Relaxed structures from a DFT study of a free-standing 1.13 nm thick (110) film of CoSi2 (Fm-3m); 6 atomic layers, with 5 F atoms/nm² adsorbed in an ordered layer on the top face

They can include metastable forms, forms that only their symmetry keeps from distorting, and reference structures, such as a clean host or a free molecule. Many lattices were held, and may come from another functional.

A film (6 Co, 1 F and 12 Si atoms), relaxed in PBEsol:
19
Lattice="3.757 0 0 0 5.3132 0 0 0 24.4" pbc="T T F"
Co 1.888 2.66 7.47
Si 0.008 1.344 7.555
Si 0.011 3.977 7.551
Si 1.885 1.34 9.347
Si 1.886 3.975 9.348
Co 0.007 0.002 9.382
Co 1.876 2.658 11.235
Si 3.755 1.336 11.255
Si 3.754 3.982 11.254
Co 3.748 0.003 13.129
Si 1.87 1.319 13.102
Si 1.869 4.001 13.099
Si 3.741 1.301 15.033
Co 1.863 2.662 14.97
Si 3.741 4.023 15.036
Si 1.861 1.36 16.82
Si 1.861 3.965 16.821
Co 3.738 0.009 17.037
F 3.746 0.025 18.828

A film (6 Co, 1 F and 12 Si atoms), relaxed in PBEsol:
19
Lattice="3.757 0 0 0 5.3132 0 0 0 24.4" pbc="T T F"
Co 1.882 2.657 7.507
Si 0.003 1.338 7.594
Si 0.003 3.975 7.585
Si 1.882 1.337 9.383
Si 1.882 3.97 9.385
Co 0.003 5.308 9.423
Si 0.003 1.333 11.289
Co 1.882 2.65 11.272
Si 0.003 3.964 11.284
Si 1.882 1.309 13.149
Si 1.882 3.972 13.147
Co 0.003 5.304 13.153
Si 0.003 3.924 14.976
Si 0.003 1.297 15.055
Co 1.882 2.621 15.054
Si 1.882 1.201 16.807
Si 1.882 4.007 16.834
Co 0.003 5.175 16.812
F 1.882 1.867 18.326

A film (6 Co, 1 F and 12 Si atoms), relaxed in r2SCAN:
19
Lattice="3.757 0 0 0 5.3132 0 0 0 24.4" pbc="T T F"
Co 1.882 2.653 7.499
Si 0.003 1.327 7.592
Si 0.003 3.978 7.588
Si 1.882 1.332 9.377
Si 1.882 3.967 9.381
Co 0.003 5.305 9.424
Si 0.003 1.329 11.292
Co 1.882 2.647 11.269
Si 0.003 3.964 11.285
Si 1.882 3.972 13.145
Si 1.882 1.314 13.154
Co 0.003 5.305 13.156
Si 0.003 3.937 14.986
Si 0.003 1.313 15.057
Co 1.882 2.637 15.06
Si 1.882 1.214 16.798
Si 1.882 4.037 16.818
Co 0.003 5.195 16.817
F 1.882 1.783 18.337

A film (6 Co, 1 F and 12 Si atoms), relaxed in PBEsol:
19
Lattice="3.757 0 0 0 5.3132 0 0 0 24.4" pbc="T T F"
Co 1.886 2.708 7.468
Si 0.007 1.391 7.567
Si 0.007 4.024 7.567
Co 0.007 0.051 9.389
Si 1.886 1.394 9.356
Si 1.886 4.022 9.356
Co 1.886 2.708 11.24
Si 0.007 1.381 11.26
Si 0.007 4.034 11.26
Co 0.007 0.051 13.14
Si 1.886 1.373 13.115
Si 1.886 4.042 13.115
Si 0.007 1.393 15.015
Co 1.886 2.708 14.99
Si 0.007 4.022 15.015
Co 0.007 0.051 16.826
Si 1.886 1.342 16.808
Si 1.886 4.074 16.808
F 1.886 2.708 18.102

A film (6 Co, 1 F and 12 Si atoms), relaxed in r2SCAN:
19
Lattice="3.757 0 0 0 5.3132 0 0 0 24.4" pbc="T T F"
Co 1.886 2.708 7.457
Si 0.007 1.387 7.568
Si 0.007 4.028 7.568
Si 1.886 1.394 9.349
Si 1.886 4.021 9.349
Co 0.007 0.051 9.388
Co 1.886 2.708 11.235
Si 0.007 1.38 11.262
Si 0.007 4.035 11.262
Co 0.007 0.051 13.144
Si 1.886 1.374 13.116
Si 1.886 4.041 13.116
Si 0.007 1.395 15.026
Co 1.886 2.708 14.992
Si 0.007 4.021 15.026
Co 0.007 0.051 16.836
Si 1.886 1.343 16.808
Si 1.886 4.073 16.808
F 1.886 2.708 18.085
